Relaxed crystal structures

GeAs (R3m), relaxed in rev-vdW-DF2:
{"group": "R3m", "cell": {"a": 3.81, "c": 23.273}, "sites": [["Ge", "3a", 0, 0, 0.0526], ["Ge", "3a", 0, 0, 0.9458], ["As", "3a", 0, 0, 0.4349], ["As", "3a", 0, 0, 0.2303]]}

Ge3As2Te6 (P63mc), relaxed in rev-vdW-DF2:
{"group": "P6_3mc", "cell": {"a": 4.154, "c": 40.572}, "sites": [["Te", "2a", 0, 0, 0.0364], ["As", "2b", "1/3", "2/3", 0.0743], ["Te", "2b", "1/3", "2/3", 0.6205], ["Ge", "2a", 0, 0, 0.1626], ["Te", "2b", "1/3", "2/3", 0.207], ["Ge", "2b", "1/3", "2/3", 0.7499], ["Te", "2a", 0, 0, 0.2936], ["Ge", "2b", "1/3", "2/3", 0.3371], ["Te", "2b", "1/3", "2/3", 0.8801], ["As", "2a", 0, 0, 0.4255], ["Te", "2b", "1/3", "2/3", 0.4638]]}

GeAs2Te4 (P63mc), relaxed in rev-vdW-DF2:
{"group": "P6_3mc", "cell": {"a": 4.111, "c": 26.746}, "sites": [["Te", "2b", "1/3", "2/3", 0.0554], ["As", "2b", "1/3", "2/3", 0.6147], ["Te", "2a", 0, 0, 0.1837], ["Ge", "2b", "1/3", "2/3", 0.2504], ["Te", "2b", "1/3", "2/3", 0.816], ["As", "2a", 0, 0, 0.3861], ["Te", "2b", "1/3", "2/3", 0.4449]]}

GeAs2Te4 (P63mc), relaxed in rev-vdW-DF2:
{"group": "P6_3mc", "cell": {"a": 4.098, "c": 27.202}, "sites": [["Te", "2b", "1/3", "2/3", 0.055], ["As", "2b", "1/3", "2/3", 0.6133], ["Te", "2a", 0, 0, 0.182], ["As", "2b", "1/3", "2/3", 0.249], ["Te", "2b", "1/3", "2/3", 0.8083], ["Ge", "2a", 0, 0, 0.3891], ["Te", "2b", "1/3", "2/3", 0.4442]]}

Ge2As2Te5 (P63mc), relaxed in rev-vdW-DF2:
{"group": "P6_3mc", "cell": {"a": 4.113, "c": 34.609}, "sites": [["Te", "2a", 0, 0, 0.0443], ["Ge", "2b", "1/3", "2/3", 0.0873], ["Te", "2b", "1/3", "2/3", 0.6508], ["As", "2a", 0, 0, 0.1969], ["Te", "2b", "1/3", "2/3", 0.2498], ["As", "2b", "1/3", "2/3", 0.8028], ["Te", "2a", 0, 0, 0.3488], ["Ge", "2b", "1/3", "2/3", 0.4124], ["Te", "2b", "1/3", "2/3", 0.9552]]}

Ge2As2Te5 (R3m), relaxed in rev-vdW-DF2:
{"group": "R3m", "cell": {"a": 4.102, "c": 52.427}, "sites": [["Te", "3a", 0, 0, 0], ["As", "3a", 0, 0, 0.3694], ["As", "3a", 0, 0, 0.2972], ["Te", "3a", 0, 0, 0.7329], ["Te", "3a", 0, 0, 0.6003], ["Ge", "3a", 0, 0, 0.1085], ["Ge", "3a", 0, 0, 0.8915], ["Te", "3a", 0, 0, 0.4703], ["Te", "3a", 0, 0, 0.1964]]}

GeAs2Te4 (Pmn21), relaxed in rev-vdW-DF2:
{"group": "Pmn2_1", "cell": {"a": 4.1, "b": 7.102, "c": 27.128}, "sites": [["Te", "2a", 0, 0.0747, 0.0553], ["Ge", "2a", 0, 0.4168, 0.1091], ["Te", "2a", 0, 0.7469, 0.1858], ["As", "2a", 0, 0.0783, 0.2429], ["Te", "2a", 0, 0.4137, 0.312], ["As", "2a", 0, 0.7542, 0.386], ["Te", "2a", 0, 0.0768, 0.4443], ["Te", "2a", 0, 0.413, 0.5526], ["As", "2a", 0, 0.0891, 0.6129], ["Te", "2a", 0, 0.7523, 0.6853], ["As", "2a", 0, 0.4158, 0.7551], ["Te", "2a", 0, 0.085, 0.8121], ["Ge", "2a", 0, 0.7526, 0.8885], ["Te", "2a", 0, 0.4119, 0.9435]]}

Ge3As2Te6 (P63mc), relaxed in rev-vdW-DF2:
{"group": "P6_3mc", "cell": {"a": 4.144, "c": 41.035}, "sites": [["Te", "2a", 0, 0, 0.0366], ["Ge", "2b", "1/3", "2/3", 0.0726], ["Te", "2b", "1/3", "2/3", 0.6255], ["As", "2a", 0, 0, 0.1639], ["Te", "2b", "1/3", "2/3", 0.2084], ["Ge", "2b", "1/3", "2/3", 0.7516], ["Te", "2a", 0, 0, 0.2941], ["Ge", "2b", "1/3", "2/3", 0.3386], ["Te", "2b", "1/3", "2/3", 0.88], ["As", "2a", 0, 0, 0.4261], ["Te", "2b", "1/3", "2/3", 0.4637]]}

Ge4As2Te7 (R3m), relaxed in rev-vdW-DF2:
{"group": "R3m", "cell": {"a": 4.14, "c": 72.701}, "sites": [["Te", "3a", 0, 0, 0], ["Ge", "3a", 0, 0, 0.3589], ["Ge", "3a", 0, 0, 0.3085], ["Te", "3a", 0, 0, 0.7161], ["Te", "3a", 0, 0, 0.6174], ["Ge", "3a", 0, 0, 0.0743], ["Ge", "3a", 0, 0, 0.9265], ["Te", "3a", 0, 0, 0.4318], ["Te", "3a", 0, 0, 0.235], ["As", "3a", 0, 0, 0.1252], ["As", "3a", 0, 0, 0.8755], ["Te", "3a", 0, 0, 0.8132], ["Te", "3a", 0, 0, 0.5207]]}

Ge3As2Te6 (R3m), relaxed in rev-vdW-DF2:
{"group": "R3m", "cell": {"a": 4.154, "c": 61.415}, "sites": [["Te", "3a", 0, 0, 0], ["As", "3a", 0, 0, 0.3585], ["Te", "3a", 0, 0, 0.7228], ["As", "3a", 0, 0, 0.0844], ["Te", "3a", 0, 0, 0.4441], ["Ge", "3a", 0, 0, 0.8114], ["Te", "3a", 0, 0, 0.1694], ["Ge", "3a", 0, 0, 0.5381], ["Te", "3a", 0, 0, 0.8957], ["Ge", "3a", 0, 0, 0.2651], ["Te", "3a", 0, 0, 0.6224]]}

Ge3As2Te6 (Cm), relaxed in rev-vdW-DF2:
{"group": "Cm", "cell": {"a": 7.158, "b": 12.398, "c": 7.489, "beta": 109.05}, "sites": [["As", "4b", 0.003, 0.1625, 0.01], ["Ge", "2a", 0.0008, 0, 0.4898], ["Ge", "4b", -0.0021, 0.3264, 0.4907], ["Te", "2a", 0.2492, 0, 0.191], ["Te", "2a", 0.7415, 0, 0.7016], ["Te", "4b", 0.2292, 0.3393, 0.193], ["Te", "4b", 0.7413, 0.3344, 0.7041]]}

Ge3As2Te6 (C2/m), relaxed in rev-vdW-DF2:
{"group": "C2/m", "cell": {"a": 7.237, "b": 12.547, "c": 7.19, "beta": 109.45}, "sites": [["As", "4g", 0, 0.1538, 0], ["Ge", "2c", 0, 0, 0.5], ["Ge", "4h", 0, 0.3112, 0.5], ["Te", "4i", 0.2474, 0, 0.2402], ["Te", "8j", 0.2454, 0.3367, 0.2445]]}

GeAs2Te4 (R3m), relaxed in rev-vdW-DF2:
{"group": "R3m", "cell": {"a": 4.118, "c": 39.773}, "sites": [["Ge", "3a", 0, 0, 0], ["As", "3a", 0, 0, 0.1468], ["As", "3a", 0, 0, 0.5723], ["Te", "3a", 0, 0, 0.2796], ["Te", "3a", 0, 0, 0.4406], ["Te", "3a", 0, 0, 0.7045], ["Te", "3a", 0, 0, 0.8607]]}
